Relaxed structures from a DFT study of SiH4 adsorbed on fluorinated anatase TiO2(101), with 5.2 terminal F and 5.2 bridging F per nm²

They can include metastable forms and reference structures, such as a clean host or a free molecule. Learned potentials proposed many of the starting structures, and made any amorphous part.

A slab (F24H4O84SiTi48), relaxed in r2SCAN+rVV10 with the first 42 atoms held:
161
Lattice="11.3252 0 0 0 10.2475 0 0 0 32" pbc="T T F"
F 3.767 3.546 5.002
F 7.538 3.544 5.002
F 11.314 3.545 5
F 1.879 8.669 5.002
F 5.65 8.667 5.001
F 9.429 8.669 5.001
F 3.764 1.224 6.089
F 7.542 1.224 6.09
F 11.317 1.224 6.089
F 1.877 6.347 6.089
F 5.652 6.347 6.089
F 9.429 6.348 6.089
Ti 3.766 3.128 6.697
Ti 7.542 3.128 6.697
Ti 11.317 3.127 6.695
Ti 1.878 8.25 6.697
Ti 5.652 8.25 6.696
Ti 9.428 8.251 6.696
O 1.878 3.411 6.979
O 5.653 3.412 6.982
O 9.428 3.411 6.98
O 3.765 8.535 6.982
O 7.541 8.535 6.98
O 11.316 8.536 6.98
O 3.765 4.921 7.495
O 7.541 4.921 7.494
O 11.316 4.92 7.494
O 1.878 10.044 7.495
O 5.653 10.044 7.493
O 9.428 10.045 7.494
Ti 3.766 0.142 7.724
Ti 7.541 0.141 7.724
Ti 11.317 0.142 7.724
Ti 1.879 5.265 7.725
Ti 5.654 5.265 7.725
Ti 9.43 5.266 7.725
O 3.767 1.957 8.402
O 7.542 1.957 8.403
O 11.316 1.958 8.403
O 1.879 7.081 8.402
O 5.655 7.081 8.403
O 9.43 7.081 8.403
O 1.878 4.925 9.568
O 5.653 4.925 9.568
O 9.429 4.925 9.567
O 3.766 10.049 9.568
O 7.54 10.048 9.568
O 11.316 10.049 9.567
Ti 3.766 1.676 10.265
Ti 7.541 1.676 10.264
Ti 11.316 1.676 10.264
Ti 1.878 6.8 10.265
Ti 5.654 6.8 10.265
Ti 9.429 6.8 10.265
O 1.879 2.019 10.468
O 5.653 2.019 10.469
O 9.428 2.019 10.469
O 3.766 7.143 10.467
O 7.541 7.143 10.468
O 11.316 7.143 10.468
O 3.766 3.509 11.024
O 7.541 3.509 11.024
O 11.316 3.509 11.024
O 1.879 8.633 11.025
O 5.653 8.632 11.026
O 9.429 8.633 11.025
Ti 1.878 3.855 11.222
Ti 5.653 3.854 11.221
Ti 9.428 3.854 11.221
Ti 3.766 8.979 11.222
Ti 7.541 8.979 11.222
Ti 11.316 8.979 11.222
O 3.766 0.588 11.907
O 7.541 0.589 11.907
O 11.316 0.589 11.907
O 1.879 5.713 11.907
O 5.653 5.713 11.906
O 9.429 5.712 11.906
O 1.877 3.556 13.095
O 5.654 3.556 13.094
O 9.428 3.555 13.094
O 3.765 8.678 13.096
O 7.541 8.679 13.095
O 11.316 8.679 13.095
Ti 3.765 0.285 13.775
Ti 7.541 0.286 13.775
Ti 11.316 0.286 13.775
Ti 1.878 5.41 13.774
Ti 5.653 5.411 13.774
Ti 9.428 5.411 13.774
O 1.878 0.633 13.978
O 5.653 0.633 13.977
O 9.428 0.634 13.977
O 3.766 5.759 13.977
O 7.54 5.758 13.976
O 11.316 5.759 13.976
O 3.765 2.122 14.532
O 7.54 2.122 14.538
O 11.316 2.122 14.538
O 1.878 7.245 14.54
O 5.653 7.245 14.539
O 9.428 7.245 14.538
Ti 1.879 2.458 14.749
Ti 5.652 2.458 14.748
Ti 9.428 2.46 14.747
Ti 7.541 7.583 14.749
Ti 11.316 7.583 14.749
Ti 3.766 7.583 14.75
O 1.881 4.347 15.43
O 5.651 4.346 15.429
O 9.429 4.347 15.428
O 3.767 9.47 15.432
O 7.54 9.47 15.43
O 11.315 9.47 15.43
O 1.885 2.189 16.608
O 5.645 2.189 16.607
O 9.428 2.192 16.608
O 3.766 7.314 16.612
O 7.54 7.314 16.61
O 11.316 7.314 16.61
Ti 1.877 4.032 17.261
Ti 5.654 4.035 17.259
Ti 9.428 4.035 17.259
Ti 3.765 9.156 17.264
Ti 7.541 9.158 17.262
Ti 11.315 9.158 17.261
O 3.765 4.358 17.525
O 7.542 4.371 17.503
O 11.315 4.37 17.505
O 1.878 9.49 17.513
O 5.652 9.49 17.516
O 9.428 9.488 17.514
O 3.765 0.755 18.04
O 7.541 0.755 18.027
O 11.315 0.755 18.027
O 1.88 5.878 18.031
O 5.651 5.878 18.03
O 9.428 5.88 18.034
Ti 1.877 1.034 18.332
Ti 5.653 1.036 18.326
Ti 9.428 1.036 18.325
Ti 3.765 6.156 18.329
Ti 7.541 6.158 18.327
Ti 11.316 6.159 18.327
F 1.842 2.936 18.905
F 5.691 2.939 18.899
F 9.427 2.941 18.906
F 3.764 8.061 18.91
F 7.539 8.062 18.909
F 11.317 8.062 18.908
F 1.867 0.602 20.023
F 5.661 0.625 20.025
F 9.427 0.615 20.019
F 3.767 5.74 20.027
F 7.537 5.732 20.019
F 11.32 5.732 20.019
H 3.639 2.81 20.844
H 5.669 3.833 21.665
Si 4.387 3.204 22.062
H 3.574 4.168 22.839
H 4.653 1.997 22.877

A slab (F24H4O84SiTi48), relaxed in r2SCAN+rVV10 with the first 42 atoms held:
161
Lattice="11.3252 0 0 0 10.2475 0 0 0 32" pbc="T T F"
F 3.767 3.546 5.002
F 7.538 3.544 5.002
F 11.314 3.545 5
F 1.879 8.669 5.002
F 5.65 8.667 5.001
F 9.429 8.669 5.001
F 3.764 1.224 6.089
F 7.542 1.224 6.09
F 11.317 1.224 6.089
F 1.877 6.347 6.089
F 5.652 6.347 6.089
F 9.429 6.348 6.089
Ti 3.766 3.128 6.697
Ti 7.542 3.128 6.697
Ti 11.317 3.127 6.695
Ti 1.878 8.25 6.697
Ti 5.652 8.25 6.696
Ti 9.428 8.251 6.696
O 1.878 3.411 6.979
O 5.653 3.412 6.982
O 9.428 3.411 6.98
O 3.765 8.535 6.982
O 7.541 8.535 6.98
O 11.316 8.536 6.98
O 3.765 4.921 7.495
O 7.541 4.921 7.494
O 11.316 4.92 7.494
O 1.878 10.044 7.495
O 5.653 10.044 7.493
O 9.428 10.045 7.494
Ti 3.766 0.142 7.724
Ti 7.541 0.141 7.724
Ti 11.317 0.142 7.724
Ti 1.879 5.265 7.725
Ti 5.654 5.265 7.725
Ti 9.43 5.266 7.725
O 3.767 1.957 8.402
O 7.542 1.957 8.403
O 11.316 1.958 8.403
O 1.879 7.081 8.402
O 5.655 7.081 8.403
O 9.43 7.081 8.403
O 1.878 4.925 9.568
O 5.653 4.925 9.568
O 9.429 4.924 9.568
O 3.766 10.049 9.567
O 7.54 10.048 9.567
O 11.316 10.049 9.567
Ti 3.766 1.676 10.264
Ti 7.541 1.676 10.264
Ti 11.316 1.677 10.264
Ti 1.879 6.8 10.265
Ti 5.654 6.8 10.265
Ti 9.429 6.799 10.265
O 1.879 2.02 10.468
O 5.654 2.019 10.468
O 9.429 2.019 10.469
O 3.766 7.143 10.468
O 7.542 7.143 10.469
O 11.316 7.143 10.469
O 3.766 3.509 11.025
O 7.541 3.509 11.025
O 11.316 3.509 11.025
O 1.879 8.633 11.024
O 5.654 8.632 11.024
O 9.429 8.632 11.025
Ti 1.879 3.855 11.222
Ti 5.654 3.855 11.222
Ti 9.429 3.854 11.222
Ti 3.766 8.979 11.22
Ti 7.542 8.979 11.221
Ti 11.316 8.979 11.221
O 3.766 0.589 11.906
O 7.542 0.589 11.906
O 11.316 0.589 11.906
O 1.879 5.713 11.907
O 5.654 5.712 11.907
O 9.429 5.712 11.907
O 1.878 3.555 13.095
O 5.654 3.555 13.095
O 9.429 3.554 13.096
O 3.766 8.679 13.093
O 7.541 8.68 13.094
O 11.317 8.68 13.094
Ti 3.766 0.287 13.774
Ti 7.541 0.287 13.773
Ti 11.316 0.287 13.774
Ti 1.879 5.41 13.775
Ti 5.654 5.41 13.775
Ti 9.429 5.409 13.775
O 1.878 0.634 13.976
O 5.654 0.635 13.976
O 9.429 0.635 13.976
O 3.766 5.758 13.977
O 7.541 5.757 13.977
O 11.316 5.756 13.978
O 3.766 2.122 14.538
O 7.541 2.122 14.539
O 11.316 2.122 14.539
O 1.878 7.245 14.538
O 5.654 7.245 14.538
O 9.429 7.246 14.532
Ti 1.878 2.459 14.749
Ti 5.654 2.459 14.749
Ti 3.766 7.583 14.747
Ti 7.542 7.582 14.747
Ti 11.316 7.582 14.748
Ti 9.428 2.459 14.751
O 1.879 4.346 15.43
O 5.654 4.347 15.431
O 9.428 4.346 15.432
O 3.766 9.471 15.427
O 7.543 9.47 15.429
O 11.313 9.47 15.43
O 1.879 2.19 16.609
O 5.653 2.191 16.61
O 9.429 2.189 16.612
O 3.766 7.316 16.608
O 7.549 7.313 16.607
O 11.309 7.313 16.607
Ti 1.878 4.034 17.261
Ti 5.653 4.033 17.261
Ti 9.429 4.032 17.264
Ti 3.765 9.159 17.259
Ti 7.54 9.158 17.259
Ti 11.317 9.156 17.26
O 3.766 4.364 17.514
O 7.542 4.365 17.517
O 11.316 4.365 17.514
O 1.879 9.495 17.504
O 5.652 9.495 17.504
O 9.429 9.481 17.526
O 3.766 0.756 18.036
O 7.543 0.754 18.028
O 11.314 0.753 18.032
O 1.879 5.878 18.026
O 5.653 5.879 18.026
O 9.43 5.879 18.038
Ti 1.878 1.035 18.327
Ti 5.653 1.034 18.328
Ti 9.429 1.032 18.33
Ti 3.766 6.159 18.324
Ti 7.54 6.159 18.325
Ti 11.317 6.157 18.33
F 1.877 2.938 18.908
F 5.654 2.937 18.909
F 9.43 2.936 18.91
F 0.03 8.06 18.903
F 3.765 8.064 18.905
F 7.502 8.063 18.899
F 1.873 0.608 20.019
F 5.659 0.608 20.02
F 9.424 0.615 20.028
F 0 5.728 20.022
F 3.767 5.739 20.018
F 7.535 5.752 20.024
H 9.563 7.917 20.831
H 7.533 8.878 21.72
Si 8.836 8.266 22.074
H 8.613 7.035 22.865
H 9.647 9.226 22.857

A slab (F24H4O84SiTi48), relaxed in r2SCAN+rVV10 with the first 42 atoms held:
161
Lattice="11.3252 0 0 0 10.2475 0 0 0 32" pbc="T T F"
F 3.767 3.546 5.002
F 7.538 3.544 5.002
F 11.314 3.545 5
F 1.879 8.669 5.002
F 5.65 8.667 5.001
F 9.429 8.669 5.001
F 3.764 1.224 6.089
F 7.542 1.224 6.09
F 11.317 1.224 6.089
F 1.877 6.347 6.089
F 5.652 6.347 6.089
F 9.429 6.348 6.089
Ti 3.766 3.128 6.697
Ti 7.542 3.128 6.697
Ti 11.317 3.127 6.695
Ti 1.878 8.25 6.697
Ti 5.652 8.25 6.696
Ti 9.428 8.251 6.696
O 1.878 3.411 6.979
O 5.653 3.412 6.982
O 9.428 3.411 6.98
O 3.765 8.535 6.982
O 7.541 8.535 6.98
O 11.316 8.536 6.98
O 3.765 4.921 7.495
O 7.541 4.921 7.494
O 11.316 4.92 7.494
O 1.878 10.044 7.495
O 5.653 10.044 7.493
O 9.428 10.045 7.494
Ti 3.766 0.142 7.724
Ti 7.541 0.141 7.724
Ti 11.317 0.142 7.724
Ti 1.879 5.265 7.725
Ti 5.654 5.265 7.725
Ti 9.43 5.266 7.725
O 3.767 1.957 8.402
O 7.542 1.957 8.403
O 11.316 1.958 8.403
O 1.879 7.081 8.402
O 5.655 7.081 8.403
O 9.43 7.081 8.403
O 1.878 4.925 9.568
O 5.654 4.925 9.568
O 9.429 4.924 9.568
O 3.766 10.049 9.567
O 7.541 10.048 9.567
O 11.316 10.049 9.567
Ti 3.766 1.676 10.265
Ti 7.541 1.676 10.264
Ti 11.316 1.676 10.264
Ti 1.879 6.8 10.265
Ti 5.654 6.8 10.265
Ti 9.429 6.799 10.265
O 1.879 2.02 10.468
O 5.654 2.019 10.468
O 9.429 2.019 10.468
O 3.766 7.143 10.468
O 7.542 7.142 10.469
O 11.317 7.143 10.469
O 3.766 3.509 11.025
O 7.541 3.509 11.025
O 11.316 3.509 11.025
O 1.879 8.633 11.024
O 5.654 8.632 11.024
O 9.429 8.632 11.025
Ti 1.879 3.855 11.222
Ti 5.654 3.855 11.222
Ti 9.429 3.854 11.222
Ti 3.767 8.979 11.22
Ti 7.542 8.979 11.221
Ti 11.317 8.979 11.221
O 3.766 0.589 11.906
O 7.542 0.589 11.906
O 11.316 0.589 11.907
O 1.879 5.713 11.907
O 5.654 5.712 11.907
O 9.43 5.712 11.907
O 1.879 3.555 13.095
O 5.654 3.555 13.095
O 9.429 3.554 13.096
O 3.767 8.679 13.094
O 7.541 8.679 13.094
O 11.317 8.68 13.094
Ti 3.767 0.287 13.774
Ti 7.542 0.287 13.774
Ti 11.317 0.286 13.774
Ti 1.879 5.41 13.775
Ti 5.654 5.41 13.775
Ti 9.429 5.409 13.775
O 1.879 0.635 13.976
O 5.654 0.634 13.976
O 9.429 0.635 13.976
O 3.767 5.758 13.977
O 7.542 5.757 13.977
O 11.317 5.756 13.978
O 3.767 2.121 14.538
O 7.542 2.121 14.539
O 11.316 2.122 14.54
O 1.879 7.245 14.538
O 5.655 7.245 14.538
O 9.429 7.245 14.532
Ti 1.879 2.459 14.749
Ti 5.654 2.459 14.749
Ti 3.767 7.583 14.747
Ti 7.543 7.582 14.747
Ti 11.316 7.582 14.749
Ti 9.429 2.459 14.75
O 1.88 4.346 15.43
O 5.655 4.346 15.43
O 9.429 4.346 15.432
O 3.766 9.471 15.427
O 7.544 9.47 15.429
O 11.315 9.47 15.43
O 1.879 2.19 16.61
O 5.654 2.19 16.61
O 9.429 2.189 16.612
O 3.767 7.316 16.608
O 7.549 7.312 16.607
O 11.31 7.313 16.608
Ti 1.88 4.034 17.262
Ti 5.654 4.033 17.262
Ti 9.43 4.032 17.264
Ti 3.767 9.159 17.259
Ti 7.541 9.158 17.259
Ti 11.318 9.155 17.261
O 3.767 4.364 17.514
O 7.543 4.365 17.516
O 11.317 4.365 17.513
O 1.88 9.494 17.505
O 5.653 9.495 17.503
O 9.43 9.481 17.525
O 3.767 0.756 18.034
O 7.544 0.754 18.031
O 11.315 0.753 18.032
O 1.88 5.878 18.027
O 5.654 5.878 18.026
O 9.43 5.879 18.039
Ti 1.879 1.034 18.327
Ti 5.654 1.034 18.327
Ti 9.43 1.032 18.329
Ti 3.767 6.16 18.324
Ti 7.542 6.159 18.325
Ti 11.318 6.157 18.332
F 1.878 2.938 18.908
F 5.656 2.937 18.909
F 9.431 2.937 18.91
F 0.028 8.059 18.904
F 3.768 8.065 18.905
F 7.505 8.063 18.899
F 1.876 0.608 20.02
F 5.657 0.608 20.019
F 9.427 0.616 20.027
F 0.001 5.725 20.022
F 3.768 5.74 20.018
F 7.534 5.749 20.024
H 9.554 7.933 20.848
H 7.518 8.942 21.67
Si 8.801 8.315 22.066
H 8.536 7.1 22.87
H 9.607 9.276 22.854

A slab (F24H4O84SiTi48), relaxed in r2SCAN+rVV10 with the first 42 atoms held:
161
Lattice="11.3252 0 0 0 10.2475 0 0 0 32" pbc="T T F"
F 3.767 3.546 5.002
F 7.538 3.544 5.002
F 11.314 3.545 5
F 1.879 8.669 5.002
F 5.65 8.667 5.001
F 9.429 8.669 5.001
F 3.764 1.224 6.089
F 7.542 1.224 6.09
F 11.317 1.224 6.089
F 1.877 6.347 6.089
F 5.652 6.347 6.089
F 9.429 6.348 6.089
Ti 3.766 3.128 6.697
Ti 7.542 3.128 6.697
Ti 11.317 3.127 6.695
Ti 1.878 8.25 6.697
Ti 5.652 8.25 6.696
Ti 9.428 8.251 6.696
O 1.878 3.411 6.979
O 5.653 3.412 6.982
O 9.428 3.411 6.98
O 3.765 8.535 6.982
O 7.541 8.535 6.98
O 11.316 8.536 6.98
O 3.765 4.921 7.495
O 7.541 4.921 7.494
O 11.316 4.92 7.494
O 1.878 10.044 7.495
O 5.653 10.044 7.493
O 9.428 10.045 7.494
Ti 3.766 0.142 7.724
Ti 7.541 0.141 7.724
Ti 11.317 0.142 7.724
Ti 1.879 5.265 7.725
Ti 5.654 5.265 7.725
Ti 9.43 5.266 7.725
O 3.767 1.957 8.402
O 7.542 1.957 8.403
O 11.316 1.958 8.403
O 1.879 7.081 8.402
O 5.655 7.081 8.403
O 9.43 7.081 8.403
O 1.878 4.925 9.567
O 5.653 4.925 9.568
O 9.429 4.925 9.567
O 3.767 10.049 9.568
O 7.54 10.048 9.568
O 11.316 10.049 9.567
Ti 3.766 1.676 10.265
Ti 7.541 1.676 10.264
Ti 11.316 1.676 10.264
Ti 1.879 6.8 10.265
Ti 5.654 6.8 10.265
Ti 9.429 6.8 10.265
O 1.879 2.019 10.468
O 5.654 2.019 10.469
O 9.429 2.019 10.469
O 3.766 7.143 10.468
O 7.542 7.143 10.468
O 11.317 7.143 10.468
O 3.766 3.509 11.024
O 7.541 3.509 11.025
O 11.316 3.509 11.024
O 1.879 8.633 11.025
O 5.654 8.632 11.026
O 9.429 8.633 11.025
Ti 1.879 3.854 11.221
Ti 5.654 3.855 11.222
Ti 9.429 3.854 11.221
Ti 3.767 8.979 11.222
Ti 7.541 8.979 11.222
Ti 11.316 8.979 11.222
O 3.766 0.589 11.907
O 7.541 0.588 11.907
O 11.317 0.589 11.907
O 1.879 5.713 11.906
O 5.654 5.713 11.907
O 9.429 5.713 11.906
O 1.879 3.555 13.094
O 5.653 3.556 13.095
O 9.429 3.556 13.094
O 3.766 8.679 13.095
O 7.541 8.678 13.096
O 11.317 8.679 13.095
Ti 3.766 0.286 13.775
Ti 7.541 0.285 13.775
Ti 11.316 0.286 13.775
Ti 1.879 5.411 13.774
Ti 5.654 5.41 13.774
Ti 9.429 5.41 13.774
O 1.879 0.634 13.977
O 5.654 0.633 13.978
O 9.429 0.633 13.977
O 3.767 5.758 13.976
O 7.542 5.759 13.977
O 11.316 5.758 13.976
O 3.767 2.122 14.538
O 7.541 2.122 14.532
O 11.316 2.122 14.538
O 1.879 7.245 14.538
O 5.654 7.245 14.54
O 9.429 7.245 14.54
Ti 1.879 2.46 14.747
Ti 5.655 2.458 14.749
Ti 9.428 2.458 14.748
Ti 3.767 7.583 14.749
Ti 11.316 7.583 14.749
Ti 7.542 7.583 14.75
O 1.88 4.347 15.427
O 5.657 4.347 15.431
O 9.426 4.346 15.429
O 3.766 9.47 15.43
O 7.542 9.47 15.432
O 11.316 9.47 15.43
O 1.879 2.192 16.608
O 5.661 2.189 16.608
O 9.421 2.189 16.607
O 3.767 7.314 16.61
O 7.542 7.314 16.613
O 11.317 7.314 16.61
Ti 1.879 4.035 17.259
Ti 5.653 4.032 17.261
Ti 9.43 4.035 17.26
Ti 3.766 9.158 17.261
Ti 7.541 9.157 17.264
Ti 11.317 9.157 17.262
O 3.766 4.37 17.505
O 7.541 4.357 17.526
O 11.318 4.372 17.503
O 1.879 9.488 17.514
O 5.654 9.49 17.513
O 9.428 9.49 17.516
O 3.765 0.755 18.027
O 7.541 0.755 18.04
O 11.317 0.755 18.027
O 1.879 5.88 18.035
O 5.656 5.877 18.031
O 9.427 5.878 18.03
Ti 1.879 1.036 18.325
Ti 5.653 1.034 18.332
Ti 9.43 1.035 18.326
Ti 3.767 6.159 18.327
Ti 7.541 6.156 18.329
Ti 11.317 6.158 18.327
F 1.878 2.941 18.906
F 5.617 2.936 18.905
F 9.467 2.939 18.899
F 3.768 8.062 18.908
F 7.541 8.061 18.91
F 11.315 8.062 18.909
F 1.878 0.616 20.019
F 5.643 0.602 20.023
F 9.437 0.624 20.024
F 3.771 5.732 20.02
F 7.543 5.741 20.027
F 11.312 5.732 20.019
H 7.416 2.811 20.843
H 9.444 3.833 21.669
Si 8.162 3.202 22.063
H 7.348 4.163 22.841
H 8.428 1.993 22.875
